Relaxed structures: P21/c Sr2B2O5(001) on Fd-3m Si(110)

1 cell of Sr2B2O5(001) on 2 of Si(110), with [010] along [001]; the film is strained by +1.8% and −0.5% in the plane and +0.0% along its normal. The learned potential PET-MAD placed the film on the substrate, for up to three pairs of terminations. DFT then relaxed up to 6 Å on each side of the interface, with the rest of the substrate held and the rest of the film rigid, and the same atoms of each slab alone.

The interface (16 B, 4 H, 40 O, 48 Si and 16 Sr atoms), relaxed in r2SCAN+rVV10:
124
Lattice="0 5.431 0 -7.6806 0 0 0 0 60.48" pbc="T T F"
H -7.673 2.223 7.291
H -3.832 2.223 7.291
H -5.749 4.58 7.291
H -1.909 4.58 7.291
Si -5.753 0.02 8.507
Si -1.913 0.02 8.507
Si -7.672 1.355 8.508
Si -3.832 1.355 8.508
Si -7.675 2.723 10.407
Si -3.835 2.723 10.407
Si -5.754 4.077 10.406
Si -1.914 4.077 10.406
Si -5.758 0.004 12.321
Si -1.918 0.004 12.321
Si -7.677 1.359 12.32
Si -3.836 1.359 12.32
Si -3.84 2.716 14.234
Si 0 2.716 14.234
Si -5.76 4.073 14.234
Si -1.92 4.073 14.234
Si -5.76 0 16.154
Si -1.92 0 16.154
Si -3.84 1.358 16.154
Si 0 1.358 16.154
Si -3.84 2.716 18.075
Si 0 2.716 18.075
Si -5.76 4.073 18.075
Si -1.92 4.073 18.075
Si -5.76 0 19.995
Si -1.92 0 19.995
Si -3.84 1.358 19.995
Si 0 1.358 19.995
Si -3.84 2.716 21.915
Si 0 2.716 21.915
Si -5.76 4.073 21.915
Si -1.92 4.073 21.915
Si -5.76 0 23.835
Si -1.92 0 23.835
Si -3.84 1.358 23.835
Si 0 1.358 23.835
Si -5.763 4.06 25.73
Si -1.92 4.06 25.731
Si -3.841 2.705 25.787
Si -0.001 2.701 25.793
Si -5.769 5.42 27.62
Si -1.926 5.418 27.624
Si -3.845 1.321 27.729
Si -0.006 1.325 27.745
Si -3.835 2.835 29.536
Si -5.743 4.147 29.545
Si -1.913 4.141 29.549
Si -7.672 2.849 29.555
O -3.919 2.139 31.216
O -0.069 2.185 31.25
Sr -6.046 0.336 32.003
Sr -2.167 0.36 32.012
B -4.194 2.869 32.372
B -0.323 2.916 32.42
O -4.036 4.169 32.636
O -0.166 4.214 32.697
O -4.636 1.937 33.371
O -0.739 1.999 33.423
B -1.587 1.831 34.573
B -5.412 1.87 34.57
O -1.946 0.543 34.745
O -5.807 0.621 34.922
Sr -3.797 4.505 35.115
O -5.674 2.964 35.311
Sr -0.014 4.458 35.305
O -1.946 2.863 35.362
O -3.722 5.398 37.364
Sr -5.896 1.7 37.463
O -0.244 0.281 37.628
O -0.033 3.35 37.673
Sr -2.109 1.91 37.798
B -0.443 4.52 38.235
B -4.278 4.644 38.355
O -4.203 3.294 38.492
O -5.039 0.02 39.271
O -1.183 4.344 39.434
O -2.015 1.07 40.217
B -1.941 5.151 40.354
B -5.778 5.272 40.471
Sr -4.111 2.449 40.91
O -6.186 1.011 41.036
O -5.979 4.08 41.076
Sr -0.324 2.664 41.246
O -2.495 4.395 41.344
O -4.118 1.675 43.258
Sr -6.225 5.383 43.361
O -0.644 1.383 43.486
O -0.315 3.734 43.603
Sr -2.454 5.165 43.691
B -0.776 2.564 44.131
B -4.636 2.435 44.26
O -4.493 3.778 44.41
O -5.432 1.646 45.165
O -1.5 2.72 45.341
O -2.431 0.584 46.094
B -2.294 1.927 46.246
B -6.152 1.798 46.377
Sr -4.471 4.624 46.819
O -6.61 0.627 46.904
O -6.282 2.979 47.025
Sr -0.696 4.408 47.143
O -2.812 2.683 47.251
O -4.436 0.004 49.136
Sr -6.574 1.702 49.258
O -0.945 0.282 49.399
O -0.695 3.346 49.494
Sr -2.808 1.899 49.585
B -1.141 4.526 50.014
B -4.951 4.698 50.162
O -4.859 3.341 50.285
O -5.652 0.087 51.102
O -1.927 4.367 51.174
O -2.776 1.05 52.066
B -2.665 5.122 52.184
B -6.506 5.338 52.268
Sr -4.867 2.546 52.621
O -6.754 4.101 52.727
O -6.928 1.095 52.761
Sr -1.028 2.713 52.835
O -3.113 4.294 53.146

The strained slab of P21/c Sr2B2O5(001) alone (16 B, 40 O and 16 Sr atoms), relaxed in r2SCAN+rVV10:
72
Lattice="0 5.431 0 -7.6806 0 0 0 0 35.84" pbc="T T F"
O -3.488 1.557 7.074
Sr -5.576 5.4 7.406
O -7.529 1.36 7.491
O -7.356 3.787 7.48
Sr -1.734 5.237 7.601
B -3.935 2.387 8.04
B -0.096 2.592 7.966
O -3.825 3.746 8.16
O -4.658 1.627 9.057
O -0.947 2.762 9.13
O -1.724 0.578 9.941
B -1.647 1.938 10.067
B -5.451 1.779 10.212
Sr -3.783 4.573 10.642
O -5.897 0.593 10.724
O -5.655 2.965 10.831
Sr -0.018 4.385 10.964
O -2.173 2.67 11.088
O -3.732 5.363 12.978
Sr -5.906 1.666 13.077
O -0.255 0.246 13.242
O -0.043 3.316 13.288
Sr -2.119 1.876 13.412
B -0.453 4.486 13.85
B -4.289 4.609 13.969
O -4.213 3.259 14.106
O -5.049 5.416 14.886
O -1.194 4.309 15.048
O -2.025 1.035 15.831
B -1.951 5.116 15.969
B -5.789 5.238 16.085
Sr -4.122 2.415 16.524
O -6.196 0.976 16.65
O -5.99 4.046 16.69
Sr -0.335 2.63 16.86
O -2.506 4.36 16.959
O -4.128 1.641 18.872
Sr -6.236 5.349 18.975
O -0.655 1.348 19.1
O -0.325 3.699 19.218
Sr -2.464 5.13 19.305
B -0.786 2.529 19.745
B -4.646 2.4 19.875
O -4.503 3.743 20.024
O -5.442 1.611 20.779
O -1.51 2.685 20.955
O -2.441 0.549 21.709
B -2.304 1.893 21.86
B -6.162 1.763 21.991
Sr -4.481 4.59 22.433
O -6.62 0.592 22.519
O -6.292 2.944 22.639
Sr -0.707 4.373 22.758
O -2.823 2.648 22.865
O -4.447 5.4 24.75
Sr -6.585 1.668 24.873
O -0.956 0.248 25.013
O -0.705 3.311 25.108
Sr -2.819 1.864 25.2
B -1.152 4.491 25.629
B -4.962 4.664 25.777
O -4.87 3.306 25.9
O -5.663 0.053 26.717
O -1.938 4.333 26.788
O -2.787 1.015 27.68
B -2.675 5.088 27.799
B -6.516 5.303 27.882
Sr -4.877 2.511 28.235
O -6.765 4.066 28.341
O -6.938 1.06 28.375
Sr -1.039 2.679 28.449
O -3.124 4.26 28.76
